Relaxed crystal structures

CaBiTaO5 (Pbca), relaxed in r2SCAN:
{"group": "Pbca", "cell": {"a": 5.48, "b": 16.084, "c": 10.415}, "sites": [["Ca", "8c", 0.0258, 0.0689, 0.1343], ["Bi", "8c", 0.0432, 0.7434, 0.145], ["Ta", "8c", -0.0313, 0.0748, 0.6176], ["O", "8c", 0.0911, 0.1758, 0.6918], ["O", "8c", 0.2538, 0.5231, 0.7648], ["O", "8c", 0.222, 0.6387, -0.0047], ["O", "8c", 0.2842, 0.5311, 0.5086], ["O", "8c", 0.2539, 0.1683, 0.2761]]}

RbBa2Ta3O10 (P4/mmm), relaxed in r2SCAN:
{"group": "P4/mmm", "cell": {"a": 3.952, "c": 15.752}, "sites": [["Rb", "1a", 0, 0, 0], ["Ba", "2g", 0, 0, 0.3547], ["Ta", "1d", 0.5, 0.5, 0.5], ["Ta", "2h", 0.5, 0.5, 0.2065], ["O", "2e", 0, 0.5, 0.5], ["O", "2h", 0.5, 0.5, 0.0946], ["O", "2h", 0.5, 0.5, 0.3747], ["O", "4i", 0, 0.5, 0.232]]}

BaTa2O6 (Fm-3m), relaxed in r2SCAN:
{"group": "Fm-3m", "cell": {"a": 7.978}, "sites": [["Ba", "4a", 0, 0, 0], ["Ta", "8c", 0.25, 0.25, 0.25], ["O", "24d", 0, 0.25, 0.25]]}
